Relaxed surfaces of PKNa2 (Fm-3m)

Miller indices refer to the conventional cell with roughly a = 7.1 Å. A slab's termination, or an adsorbate's site, needn't be the most stable one. Unless it was free, the lattice is the bulk crystal's, which may come from another functional.

A (111) slab (8 K, 16 Na and 8 P atoms), relaxed in r2SCAN:
32
Lattice="5.0741 0 0 0 8.7885 0 0 0 32.1318" pbc="T T F"
K 0 3.089 7.844
Na 0 6.328 8.711
Na 2.537 1.174 8.968
P 2.537 4.347 9.715
P 0 0.12 9.928
Na 2.537 7.263 10.449
Na 0 2.959 10.905
K 0 5.925 11.878
K 2.537 1.397 11.989
Na 2.537 4.413 12.931
Na 0 8.78 12.984
P 0 2.941 13.99
P 2.537 7.317 13.994
Na 0 5.863 15.008
Na 2.537 1.462 15.058
K 2.537 4.417 16.04
K 0 8.766 16.092
Na 0 2.932 17.074
Na 2.537 7.32 17.124
P 2.537 1.453 18.142
P 0 5.866 18.138
Na 2.537 4.402 19.148
Na 0 8.77 19.201
K 0 2.998 20.143
K 2.537 7.258 20.254
Na 2.537 1.436 21.227
Na 0 5.92 21.683
P 2.537 4.274 22.204
P 0 0.047 22.417
Na 0 3.22 23.164
Na 2.537 6.855 23.421
K 2.537 1.305 24.288

A (111) slab (4 K, 8 Na and 4 P atoms), relaxed in r2SCAN with the first 6 atoms held:
16
Lattice="5.0741 0 0 -2.537 4.3943 0 0 0 31.0961" pbc="T T F"
Na 0 0 12.959
P 0 2.93 13.994
Na 2.537 1.465 15.03
K 0 0 16.066
Na 0 2.93 17.102
P 2.537 1.465 18.137
K 0 2.93 7.261
Na 2.537 1.465 9.04
P 0 0 9.697
Na 0 2.93 10.704
K 2.537 1.465 12.043
Na 0 0 19.274
K 0 2.93 20.348
Na 2.537 1.465 22.064
P 0 0 22.313
Na 0 2.93 23.591

A (331) slab (14 K, 28 Na and 14 P atoms), relaxed in r2SCAN with the first 22 atoms held:
56
Lattice="10.1481 0 0 2.537 11.0587 0 0 0 27.0837" pbc="T T F"
Na 2.537 9.895 11.484
Na 7.611 9.895 11.484
P 5.074 8.149 11.896
P 10.148 8.149 11.896
Na 2.537 6.402 12.307
Na 7.611 6.402 12.307
K 5.074 4.656 12.719
K 10.148 4.656 12.719
Na 2.537 2.91 13.13
Na 7.611 2.91 13.13
P 5.074 1.164 13.542
P 10.148 1.164 13.542
Na 5.074 10.477 13.953
Na 10.148 10.477 13.953
K 2.537 8.731 14.365
K 7.611 8.731 14.365
Na 5.074 6.984 14.777
Na 10.148 6.984 14.777
P 2.537 5.238 15.188
P 7.611 5.238 15.188
Na 5.074 3.492 15.6
Na 10.148 3.492 15.6
Na 5.039 10.428 7.492
Na 10.073 10.783 7.547
K 5.435 3.249 7.749
Na 8.928 2.75 8.252
Na 2.196 2.249 8.377
P 4.945 0.192 8.592
P 10.172 0.239 8.617
K 7.687 7.94 9.202
K 2.4 7.974 9.199
Na 10.167 5.623 9.955
Na 5.045 5.856 10.073
P 7.566 4.223 10.237
P 2.584 4.218 10.319
K 7.568 0.469 10.727
Na 4.979 2.312 10.709
K 2.556 0.228 10.814
Na 10.267 2.269 10.834
Na 4.955 0.06 16.249
K 2.518 2.101 16.269
Na 0.095 0.016 16.375
K 7.654 1.859 16.356
P 5.027 9.169 16.764
P 10.193 9.164 16.847
Na 2.566 7.531 17.011
Na 7.592 7.764 17.129
K 5.211 5.413 17.885
K 10.072 5.446 17.882
P 5.05 2.089 18.467
P 10.277 2.136 18.492
Na 2.878 0.079 18.707
Na 8.831 10.636 18.832
K 12.324 10.137 19.334
Na 7.686 2.604 19.536
Na 2.572 2.958 19.592

A (100) slab (8 K, 16 Na and 8 P atoms), relaxed in r2SCAN:
32
Lattice="7.1758 0 0 0 7.1758 0 0 0 29.9116" pbc="T T F"
Na 1.794 1.794 8.199
Na 1.794 5.382 8.199
K 4.39 0 8.814
K 6.374 3.588 8.814
P 0.169 0 9.558
P 3.419 3.588 9.558
Na 1.794 1.794 11.25
Na 1.794 5.382 11.25
Na 5.382 1.794 11.404
Na 5.382 5.382 11.404
K 0.1 0 13.158
P 3.631 0 13.169
K 3.488 3.588 13.158
P 7.133 3.588 13.169
Na 5.382 1.794 14.906
Na 5.382 5.382 14.906
Na 1.794 1.794 15.006
Na 1.794 5.382 15.006
P 0.043 0 16.743
P 3.545 3.588 16.743
K 3.688 0 16.753
K 7.076 3.588 16.753
Na 1.794 1.794 18.507
Na 1.794 5.382 18.507
Na 5.382 1.794 18.662
Na 5.382 5.382 18.662
P 3.757 0 20.353
P 7.007 3.588 20.353
K 0.802 0 21.098
K 2.786 3.588 21.098
Na 5.382 1.794 21.713
Na 5.382 5.382 21.713

A (210) slab (14 K, 28 Na and 14 P atoms), relaxed in r2SCAN with the first 20 atoms held:
56
Lattice="8.7885 0 0 -2.9295 13.1012 0 0 0 26.7919" pbc="T T F"
K 2.93 2.62 11.791
P 4.394 5.896 11.791
K 5.859 9.171 11.791
P -1.465 12.446 11.791
Na 0 1.965 12.594
Na 1.465 5.24 12.594
Na 2.93 8.516 12.594
Na 4.394 11.791 12.594
P 5.859 1.31 13.396
K 7.324 4.585 13.396
P 0 7.861 13.396
K 1.465 11.136 13.396
Na 2.93 0.655 14.198
Na 4.394 3.93 14.198
Na 5.859 7.206 14.198
Na -1.465 10.481 14.198
K 0 0 15.001
P 1.465 3.275 15.001
K 2.93 6.551 15.001
P 4.394 9.826 15.001
Na 6.77 2.715 7.797
K 1.249 11.582 7.779
Na -0.449 6.129 7.879
Na 2.248 3.665 8.341
Na 4.567 9.053 8.498
P 4.32 1.872 8.744
K 5.182 5.605 8.782
P -1.472 8.497 8.752
Na 1.657 1.09 9.472
Na -2.416 11.063 9.487
P -0.187 3.852 9.794
K 1.772 7.305 10.031
K 7.093 0.502 10.096
P 3.02 10.52 10.319
Na 0.129 9.831 10.81
Na 5.766 3.305 10.941
Na 1.336 12.971 10.902
Na -1.466 6.619 10.984
Na 1.466 9.103 15.808
Na 7.452 2.75 15.89
Na 3.022 12.416 15.851
Na -0.129 5.891 15.982
P 5.769 5.202 16.473
K 4.625 2.118 16.696
K -1.772 8.417 16.761
P 0.187 11.869 16.998
Na 1.273 1.53 17.32
Na 2.416 4.658 17.305
P 7.398 0.748 18.048
P 1.472 7.225 18.04
K 3.606 10.116 18.01
Na 4.221 6.668 18.294
Na -2.248 12.056 18.45
Na 0.449 9.592 18.913
K 7.54 4.139 19.013
Na 2.019 13.006 18.995
